Relaxed structures: P21/m TiS3(101) on Ia-3 In2O3(100)

3 cells of TiS3(101) on 1 of In2O3(100), with [010] along [001]; the film is strained by −0.6% and −4.9% in the plane and +2.6% along its normal. The learned potential PET-MAD placed the film on the substrate, for up to three pairs of terminations. DFT then relaxed up to 6 Å on each side of the interface, with the rest of the substrate held and the rest of the film rigid, and the same atoms of each slab alone.

The interface (64 In, 96 O, 108 S and 36 Ti atoms), relaxed in r2SCAN+rVV10:
304
Lattice="10.1503 0 0 0 10.1503 0 0 0 64" pbc="T T F"
O 9.063 6.175 7.219
In 9.81 7.582 8.428
In 8.007 5.124 8.637
In 4.911 7.549 8.746
O 1.586 8.314 8.871
In 2.464 0.05 8.96
O 6.762 7.004 8.98
O 3.758 1.6 9.324
O 9.254 3.575 9.434
O 6.848 0.972 9.518
O 3.711 6.112 9.525
O 8.887 9.05 9.516
O 6.502 4.15 9.708
O 4.014 9.008 9.826
O 1.096 1.173 9.969
O 9.12 6.37 10.098
In 7.719 2.528 10.545
In 5.231 0.528 10.66
In 2.558 7.486 10.773
In 7.685 7.775 10.822
In 2.567 2.405 10.89
In 5.186 5.231 10.858
In 10.078 9.917 10.944
In 10.044 4.728 10.97
O 6.163 8.992 11.741
O 9.011 1.278 11.833
O 3.969 3.799 11.762
O 1.167 6.225 11.781
O 1.588 8.976 12.025
O 3.58 1.018 12.141
O 1.238 3.496 12.134
O 6.661 6.248 12.078
O 6.303 1.668 12.201
O 8.538 3.937 12.204
O 3.912 6.586 12.226
O 8.939 8.676 12.358
In 7.537 0.091 13.004
In 2.576 5.068 13.012
In 0.34 7.61 13.342
In 5.429 7.638 13.31
In 4.767 2.494 13.361
In 9.784 2.545 13.359
In 7.593 5.089 13.677
In 2.547 10.12 13.666
O 1.201 1.568 14.44
O 6.276 3.507 14.44
O 8.949 6.643 14.44
O 3.874 8.582 14.44
O 8.582 1.111 14.53
O 3.507 3.964 14.53
O 1.568 6.186 14.53
O 6.643 9.04 14.53
O 3.964 1.201 14.897
O 9.04 3.874 14.897
O 6.186 6.276 14.897
O 1.111 8.949 14.897
In 0 0.34 15.867
In 2.538 2.538 15.867
In 7.613 2.538 15.867
In 5.075 4.735 15.867
In 0 5.415 15.867
In 2.538 7.613 15.867
In 7.613 7.613 15.867
In 5.075 9.81 15.867
O 6.186 1.201 16.836
O 1.111 3.874 16.836
O 3.964 6.276 16.836
O 9.04 8.949 16.836
O 1.568 1.111 17.203
O 6.643 3.964 17.203
O 8.582 6.186 17.203
O 3.507 9.04 17.203
O 8.949 1.568 17.293
O 3.874 3.507 17.293
O 1.201 6.643 17.293
O 6.276 8.582 17.293
In 7.613 0 18.064
In 2.538 5.075 18.064
In 0.34 2.538 18.404
In 5.415 2.538 18.404
In 4.735 7.613 18.404
In 9.81 7.613 18.404
In 2.538 0 18.744
In 7.613 5.075 18.744
O 3.874 1.568 19.515
O 8.949 3.507 19.515
O 6.276 6.643 19.515
O 1.201 8.582 19.515
O 6.643 1.111 19.605
O 1.568 3.964 19.605
O 3.507 6.186 19.605
O 8.582 9.04 19.605
O 1.111 1.201 19.972
O 6.186 3.874 19.972
O 9.04 6.276 19.972
O 3.964 8.949 19.972
In 5.075 0.34 20.942
In 2.538 2.538 20.942
In 7.613 2.538 20.942
In 0 4.735 20.942
In 5.075 5.415 20.942
In 2.538 7.613 20.942
In 7.613 7.613 20.942
In 0 9.81 20.942
O 9.04 1.201 21.911
O 3.964 3.874 21.911
O 1.111 6.276 21.911
O 6.186 8.949 21.911
O 3.507 1.111 22.278
O 8.582 3.964 22.278
O 6.643 6.186 22.278
O 1.568 9.04 22.278
O 6.276 1.568 22.368
O 1.201 3.507 22.368
O 3.874 6.643 22.368
O 8.949 8.582 22.368
In 7.625 0.048 23.131
In 2.561 5.041 23.12
In 4.74 2.539 23.486
In 9.815 2.543 23.49
In 0.341 7.622 23.464
In 5.387 7.626 23.472
In 7.571 5.078 23.824
In 2.547 10.111 23.818
O 1.214 1.518 24.532
O 6.261 3.534 24.582
O 1.559 6.178 24.558
O 6.584 9.122 24.6
O 8.579 1.178 24.74
O 3.516 3.917 24.678
O 8.932 6.673 24.709
O 3.857 8.539 24.7
O 3.985 1.142 25.034
O 9.007 3.925 25.025
O 1.118 8.911 25.045
O 6.196 6.331 25.06
In 0.091 5.382 25.88
In 7.583 7.78 25.902
In 0.047 0.335 26.016
In 2.576 2.441 26.011
In 2.469 7.49 26.031
In 5.065 9.807 26.025
In 7.606 2.631 26.068
In 5.05 4.776 26.07
O 1.106 3.788 26.754
O 8.887 9.121 26.88
O 6.159 1.241 27.034
O 3.759 6.127 26.98
O 1.504 1.083 27.345
O 6.648 4.064 27.323
O 1.028 6.548 27.313
O 6.26 8.635 27.322
O 3.365 9.002 27.434
O 3.832 3.395 27.495
O 8.854 1.73 27.703
In 7.556 0.046 28.103
In 2.366 5.011 28.118
In 0.48 2.553 28.426
In 5.524 2.741 28.543
S 3.084 9.157 28.953
S 6.23 7.369 29.136
S 9.671 8.004 29.137
O 1.377 3.927 29.578
S 2.886 7.256 29.921
S 6.393 0.119 30.5
S 9.73 6.699 30.717
Ti 7.891 8.348 30.828
Ti 4.785 8.514 30.808
Ti 1.044 8.671 31.046
S 6.235 6.601 31.066
S 9.545 0.001 31.574
S 2.95 10.045 31.639
S 9.668 5.197 33.248
S 2.91 5.273 33.205
S 6.294 5.055 33.282
S 1.217 7.93 33.317
S 4.633 7.996 33.278
S 7.961 7.971 33.316
S 1.214 1.134 34.077
S 4.665 1.08 34.052
S 7.929 1.068 34.056
Ti 2.913 9.489 34.192
Ti 9.672 9.488 34.195
Ti 6.292 9.379 34.361
S 2.915 4.104 34.873
Ti 1.212 5.901 34.924
Ti 4.602 5.91 34.921
Ti 7.976 5.903 34.942
S 9.657 4.099 34.958
S 6.283 4.13 35.097
S 1.215 0.068 35.823
S 4.565 0.114 35.857
S 8.021 0.11 35.865
S 2.908 7.413 35.883
S 6.285 7.406 35.943
S 9.672 7.413 35.899
S 2.943 2.643 37.404
S 6.327 2.643 37.404
S 9.71 2.643 37.404
S 1.22 5.328 37.509
S 4.603 5.328 37.509
S 7.987 5.328 37.509
Ti 2.897 6.756 38.539
Ti 6.281 6.756 38.539
Ti 9.664 6.756 38.539
S 1.217 8.566 38.575
S 4.601 8.566 38.575
S 7.984 8.566 38.575
S 2.918 1.444 39.044
S 6.301 1.444 39.044
S 9.684 1.444 39.044
Ti 1.227 3.254 39.089
Ti 4.611 3.254 39.089
Ti 7.994 3.254 39.089
S 2.906 4.684 40.119
S 6.29 4.684 40.119
S 9.673 4.684 40.119
S 1.182 7.379 40.225
S 4.565 7.379 40.225
S 7.949 7.379 40.225
S 2.943 10.07 41.593
S 6.327 10.07 41.593
S 9.71 10.07 41.593
S 1.22 2.604 41.698
S 4.603 2.604 41.698
S 7.987 2.604 41.698
Ti 2.897 4.032 42.728
Ti 6.281 4.032 42.728
Ti 9.664 4.032 42.728
S 1.217 5.842 42.764
S 4.601 5.842 42.764
S 7.984 5.842 42.764
S 2.918 8.87 43.233
S 6.301 8.87 43.233
S 9.684 8.87 43.233
Ti 1.227 0.531 43.278
Ti 4.611 0.531 43.278
Ti 7.994 0.531 43.278
S 2.906 1.96 44.308
S 6.29 1.96 44.308
S 9.673 1.96 44.308
S 1.182 4.655 44.414
S 4.565 4.655 44.414
S 7.949 4.655 44.414
S 2.943 7.346 45.782
S 6.327 7.346 45.782
S 9.71 7.346 45.782
S 1.22 10.031 45.887
S 4.603 10.031 45.887
S 7.987 10.031 45.887
Ti 2.897 1.309 46.917
Ti 6.281 1.309 46.917
Ti 9.664 1.309 46.917
S 1.217 3.119 46.953
S 4.601 3.119 46.953
S 7.984 3.119 46.953
S 2.918 6.146 47.422
S 6.301 6.146 47.422
S 9.684 6.146 47.422
Ti 1.227 7.957 47.467
Ti 4.611 7.957 47.467
Ti 7.994 7.957 47.467
S 2.906 9.386 48.496
S 6.29 9.386 48.496
S 9.673 9.386 48.496
S 1.182 1.931 48.602
S 4.565 1.931 48.602
S 7.949 1.931 48.602
S 2.943 4.622 49.97
S 6.327 4.622 49.97
S 9.71 4.622 49.97
S 1.233 7.351 50.06
S 4.616 7.351 50.06
S 8 7.351 50.06
S 1.242 0.46 51.073
S 4.625 0.46 51.073
S 8.009 0.46 51.073
Ti 2.926 8.81 51.071
Ti 6.31 8.81 51.071
Ti 9.693 8.81 51.071
S 2.928 3.453 51.648
S 6.312 3.453 51.648
S 9.695 3.453 51.648
Ti 1.241 5.248 51.65
Ti 4.624 5.248 51.65
Ti 8.008 5.248 51.65
S 2.929 6.738 52.601
S 6.313 6.738 52.601
S 9.696 6.738 52.601
S 1.229 9.49 52.767
S 4.612 9.49 52.767
S 7.995 9.49 52.767
S 1.24 4.545 54.167
S 4.623 4.545 54.167
S 8.006 4.545 54.167
Ti 2.929 6.033 54.978
Ti 6.312 6.033 54.978
Ti 9.696 6.033 54.978
S 1.244 7.812 55.349
S 4.627 7.812 55.349
S 8.011 7.812 55.349
S 1.233 6.357 56.793
S 4.616 6.357 56.793
S 8 6.357 56.793

The strained slab of P21/m TiS3(101) alone (108 S and 36 Ti atoms), relaxed in r2SCAN+rVV10:
144
Lattice="10.1503 0 0 0 10.1503 0 0 0 40.96" pbc="T T F"
S 2.9 8.37 6.657
S 6.284 8.37 6.657
S 9.667 8.37 6.657
S 2.897 6.913 8.097
S 6.281 6.913 8.097
S 9.664 6.913 8.097
Ti 1.208 8.707 8.476
Ti 4.591 8.707 8.476
Ti 7.974 8.707 8.476
S 2.898 0.058 9.262
S 6.282 0.058 9.262
S 9.665 0.058 9.262
S 2.897 5.289 10.733
S 6.28 5.289 10.733
S 9.664 5.289 10.733
S 1.206 8.012 10.865
S 4.59 8.012 10.865
S 7.973 8.012 10.865
S 1.206 1.181 11.727
S 4.589 1.181 11.727
S 7.973 1.181 11.727
Ti 2.898 9.538 11.792
Ti 6.282 9.538 11.792
Ti 9.665 9.538 11.792
S 2.892 4.157 12.424
S 6.275 4.157 12.424
S 9.659 4.157 12.424
Ti 1.203 5.96 12.433
Ti 4.587 5.96 12.433
Ti 7.97 5.96 12.433
S 1.209 0.083 13.447
S 4.592 0.083 13.447
S 7.975 0.083 13.447
S 2.894 7.441 13.431
S 6.278 7.441 13.431
S 9.661 7.441 13.431
S 2.93 2.674 14.896
S 6.314 2.674 14.896
S 9.697 2.674 14.896
S 1.207 5.359 15.001
S 4.59 5.359 15.001
S 7.974 5.359 15.001
Ti 2.884 6.787 16.032
Ti 6.268 6.787 16.032
Ti 9.651 6.787 16.032
S 1.204 8.598 16.067
S 4.588 8.598 16.067
S 7.971 8.598 16.067
S 2.904 1.475 16.537
S 6.288 1.475 16.537
S 9.671 1.475 16.537
Ti 1.214 3.286 16.581
Ti 4.598 3.286 16.581
Ti 7.981 3.286 16.581
S 2.893 4.715 17.611
S 6.276 4.715 17.611
S 9.66 4.715 17.611
S 1.169 7.41 17.717
S 4.552 7.41 17.717
S 7.936 7.41 17.717
S 2.93 10.101 19.085
S 6.314 10.101 19.085
S 9.697 10.101 19.085
S 1.207 2.636 19.19
S 4.59 2.636 19.19
S 7.974 2.636 19.19
Ti 2.884 4.064 20.221
Ti 6.268 4.064 20.221
Ti 9.651 4.064 20.221
S 1.204 5.874 20.256
S 4.588 5.874 20.256
S 7.971 5.874 20.256
S 2.904 8.902 20.726
S 6.288 8.902 20.726
S 9.671 8.902 20.726
Ti 1.214 0.562 20.77
Ti 4.598 0.562 20.77
Ti 7.981 0.562 20.77
S 2.893 1.991 21.8
S 6.276 1.991 21.8
S 9.66 1.991 21.8
S 1.169 4.686 21.906
S 4.552 4.686 21.906
S 7.936 4.686 21.906
S 2.93 7.377 23.274
S 6.314 7.377 23.274
S 9.697 7.377 23.274
S 1.207 10.062 23.379
S 4.59 10.062 23.379
S 7.974 10.062 23.379
Ti 2.884 1.34 24.409
Ti 6.268 1.34 24.409
Ti 9.651 1.34 24.409
S 1.204 3.15 24.445
S 4.588 3.15 24.445
S 7.971 3.15 24.445
S 2.904 6.178 24.914
S 6.288 6.178 24.914
S 9.671 6.178 24.914
Ti 1.214 7.988 24.959
Ti 4.598 7.988 24.959
Ti 7.981 7.988 24.959
S 2.893 9.418 25.989
S 6.276 9.418 25.989
S 9.66 9.418 25.989
S 1.169 1.963 26.095
S 4.552 1.963 26.095
S 7.936 1.963 26.095
S 2.93 4.653 27.463
S 6.314 4.653 27.463
S 9.697 4.653 27.463
S 1.22 7.382 27.553
S 4.603 7.382 27.553
S 7.987 7.382 27.553
S 1.229 0.491 28.565
S 4.612 0.491 28.565
S 7.995 0.491 28.565
Ti 2.913 8.841 28.563
Ti 6.297 8.841 28.563
Ti 9.68 8.841 28.563
S 2.915 3.484 29.14
S 6.299 3.484 29.14
S 9.682 3.484 29.14
Ti 1.228 5.28 29.142
Ti 4.611 5.28 29.142
Ti 7.995 5.28 29.142
S 2.916 6.769 30.093
S 6.3 6.769 30.093
S 9.683 6.769 30.093
S 1.215 9.521 30.259
S 4.599 9.521 30.259
S 7.982 9.521 30.259
S 1.226 4.576 31.659
S 4.61 4.576 31.659
S 7.993 4.576 31.659
Ti 2.916 6.064 32.471
Ti 6.299 6.064 32.471
Ti 9.682 6.064 32.471
S 1.231 7.844 32.842
S 4.614 7.844 32.842
S 7.998 7.844 32.842
S 1.22 6.389 34.285
S 4.603 6.389 34.285
S 7.987 6.389 34.285
